Relaxed surfaces of TlSnSbO6 (P312)

Miller indices refer to the conventional cell with roughly a = 5.3 Å, c = 4.7 Å. A slab's termination, or an adsorbate's site, needn't be the most stable one. Unless it was free, the lattice is the bulk crystal's, which may come from another functional.

A (0001) slab (36 O, 6 Sb, 6 Sn and 6 Tl atoms), relaxed in r2SCAN:
54
Lattice="5.3325 0 0 0 9.2361 0 0 0 28.4817" pbc="T T F"
Tl 0.031 9.218 8.212
O 2.109 0.028 8.295
O 4.261 1.754 8.305
O 4.299 7.433 8.311
O 1.664 2.79 8.391
O 1.568 6.415 8.402
O 4.592 4.667 8.476
Sb 2.647 1.594 9.505
Sn 0.018 3.138 9.467
Sb 0.006 6.103 9.478
Sn 2.639 7.632 9.536
O 3.504 0.048 10.448
O 0.899 1.48 10.495
O 0.799 7.717 10.502
O 3.613 2.904 10.618
O 3.695 6.288 10.643
O 0.815 4.671 10.651
Tl 2.695 4.621 11.849
Tl 5.313 9.233 11.962
O 1.754 2.919 13.133
O 4.57 4.666 13.148
O 1.664 6.277 13.149
O 1.942 0.043 13.16
O 4.335 1.628 13.161
O 4.4 7.561 13.18
Sn 0.012 3.079 14.213
Sb 0.002 6.158 14.23
Sb 2.665 1.54 14.252
Sn 2.655 7.697 14.268
O 3.429 0.048 15.333
O 1.003 1.659 15.333
O 3.598 2.943 15.302
O 0.724 4.661 15.322
O 3.664 6.246 15.321
O 0.912 7.537 15.349
Tl 2.686 4.615 16.52
Tl 5.304 0.003 16.632
O 1.851 0.053 17.83
O 4.304 1.67 17.839
O 4.385 7.522 17.864
O 1.867 3.099 17.98
O 4.494 4.666 18.034
O 1.767 6.098 17.987
Sn 0.027 3.013 18.946
Sb 2.661 1.485 19.004
Sb 0.019 6.212 18.977
Sn 2.649 7.756 19.015
O 3.407 0.049 20.006
O 1.098 1.797 20.08
O 1.002 7.408 20.091
O 3.7 2.815 20.17
O 0.557 4.646 20.186
O 3.738 6.372 20.177
Tl 2.635 4.6 20.27

A (0001) slab (18 O, 3 Sb, 3 Sn and 3 Tl atoms), relaxed in r2SCAN with the first 9 atoms held:
27
Lattice="5.3325 0 0 -2.6662 4.618 0 0 0 27.2153" pbc="T T F"
Tl 0 0 11.894
O 1.913 0.045 13.16
O 4.337 1.634 13.16
O 1.749 2.939 13.16
Sb 2.666 1.539 14.241
Sn 0 3.079 14.241
O 3.42 0.045 15.321
O 0.995 1.634 15.321
O 3.584 2.939 15.321
Tl 0 0 7.186
O 2.028 0.039 8.375
O 4.285 1.737 8.375
O 1.686 2.842 8.375
Sb 2.666 1.539 9.503
Sn 0 3.079 9.52
O 3.456 0.05 10.571
O 0.981 1.6 10.571
O 3.561 2.968 10.571
Tl 0 0 16.637
O 1.91 0.033 17.829
O 4.349 1.638 17.829
O 1.739 2.948 17.829
Sb 2.666 1.539 18.948
Sn 0 3.079 19.027
O 3.421 0.068 19.976
O 1.015 1.621 19.976
O 3.563 2.929 19.976

A (10-11) slab (24 O, 4 Sb, 4 Sn and 4 Tl atoms), relaxed in r2SCAN with the first 15 atoms held:
36
Lattice="5.3325 0 0 2.6662 6.5848 0 0 0 26.7218" pbc="T T F"
Sn 5.332 3.832 11.15
O 4.337 2.049 11.422
Tl 0 0 11.699
O 3.584 4.505 12.008
Sb 2.666 2.753 12.248
O 1.913 0.934 12.555
O 6.328 3.589 12.938
O 7.081 6.31 13.784
O 3.42 2.475 14.071
Sn 2.666 0.593 14.442
O 4.337 5.395 14.714
Tl 5.332 3.346 14.991
O 0.917 1.266 15.3
Sb 2.666 6.099 15.54
O 1.913 4.28 15.847
O 4.34 6.121 7.226
O 6.241 2.415 7.482
Sn 5.508 0.644 7.983
O 7.09 5.362 8.025
Tl 2.607 3.254 8.448
O 3.643 1.169 8.557
Sb 5.388 5.941 8.839
O 4.567 4.117 9.241
O 1.108 0.233 9.742
O 1.734 2.941 10.531
O 6.143 5.671 10.689
O 3.666 0.344 16.221
O 4.248 3.042 16.972
O 3.403 5.85 17.397
Sn 2.552 3.993 17.821
Tl 2.689 0.097 18.214
O 1.565 2.14 18.234
O 6.11 4.548 18.647
Sb 5.087 2.733 18.69
O 4.42 0.996 19.186
O 3.665 3.753 19.496

A (10-12) slab (30 O, 5 Sb, 5 Sn and 5 Tl atoms), relaxed in r2SCAN with the first 17 atoms held:
45
Lattice="5.3325 0 0 0 10.3604 0 0 0 24.6957" pbc="T T F"
O 3.662 7.127 10.499
O 4.337 2.03 10.665
Sn 0 3.808 10.973
O 0.753 5.71 11.219
O 1.913 0.614 11.385
Sb 2.666 2.436 11.671
O 3.584 4.173 12
O 4.415 9.437 12.166
Tl 2.666 6.244 12.368
O 0.995 3.01 12.591
O 1.671 8.274 12.757
Sn 2.666 10.051 13.066
O 3.42 1.593 13.311
O 4.579 6.857 13.477
Sb 0 8.679 13.763
O 0.917 0.056 14.092
O 1.749 5.32 14.258
O 2.3 9.234 7.076
O 3.052 2.227 7.383
O 4.395 7.135 7.949
Sb 2.396 0.543 7.995
Tl 2.699 4.151 8.394
O 1.702 6.077 8.438
O 0.646 0.869 8.551
Sn 2.752 7.952 8.706
O 4.697 4.645 9.202
O 3.406 9.895 9.308
Sb 0.001 6.552 9.548
O 0.999 8.244 9.727
O 1.732 3.137 10.066
Tl 0.004 10.32 10.408
Tl 5.322 2.191 14.471
O 3.667 9.274 14.646
O 4.263 4.247 14.977
Sn 5.329 5.957 15.22
O 1.919 2.692 15.434
O 0.674 7.906 15.461
Sb 2.585 4.534 15.999
O 4.717 1.201 16.224
O 3.559 6.4 16.314
Tl 2.685 8.365 16.453
Sn 2.927 1.589 16.822
O 1.017 5.291 16.807
O 2.263 10.179 17.414
O 3.12 3.443 17.567

A (2-1-12) slab (36 O, 6 Sb, 6 Sn and 6 Tl atoms), relaxed in r2SCAN:
54
Lattice="7.1041 0 0 0 9.2361 0 0 0 25.8262" pbc="T T F"
O 5.339 4.589 7.295
O 0.357 2.884 8.182
O 0.544 6.245 8.152
Tl 1.828 4.566 8.515
Sb 5.63 3.199 8.602
Sn 5.724 6.111 8.579
O 3.563 3.016 8.687
O 3.64 6.327 8.726
O 3.126 9.195 8.904
O 5.49 1.565 9.68
O 5.534 7.781 9.735
O 5.691 4.59 9.991
Sn 3.435 1.521 10.1
Sb 3.481 7.728 10.099
Tl 7.061 0.017 10.388
O 1.508 7.603 10.523
O 1.42 1.662 10.603
O 1.382 4.549 10.746
O 3.702 9.196 11.491
O 3.483 2.915 11.646
O 3.568 6.349 11.568
Sb 1.535 3.058 12.033
Sn 1.556 6.169 11.986
Tl 5.016 4.614 12.156
O 6.668 2.969 12.35
O 6.621 6.302 12.365
O 6.435 9.199 12.526
O 1.769 4.581 13.3
O 1.584 1.684 13.461
O 1.536 7.587 13.477
Tl 3.189 9.232 13.67
Sn 6.648 1.551 13.841
Sb 6.669 7.676 13.793
O 4.721 7.533 14.18
O 4.636 1.731 14.258
O 4.502 4.578 14.335
O 6.822 9.167 15.081
O 6.784 6.28 15.223
O 6.696 2.985 15.303
Tl 1.143 4.635 15.438
Sb 4.723 3.11 15.727
Sn 4.769 6.139 15.726
O 2.513 9.208 15.835
O 2.67 3.163 16.091
O 2.715 6.183 16.146
O 5.078 4.577 16.923
O 4.565 1.709 17.1
O 4.641 7.634 17.14
Sn 2.481 1.493 17.247
Sb 2.574 7.817 17.224
Tl 6.376 9.184 17.312
O 0.743 7.502 17.644
O 0.556 1.627 17.674
O 2.865 9.207 18.531
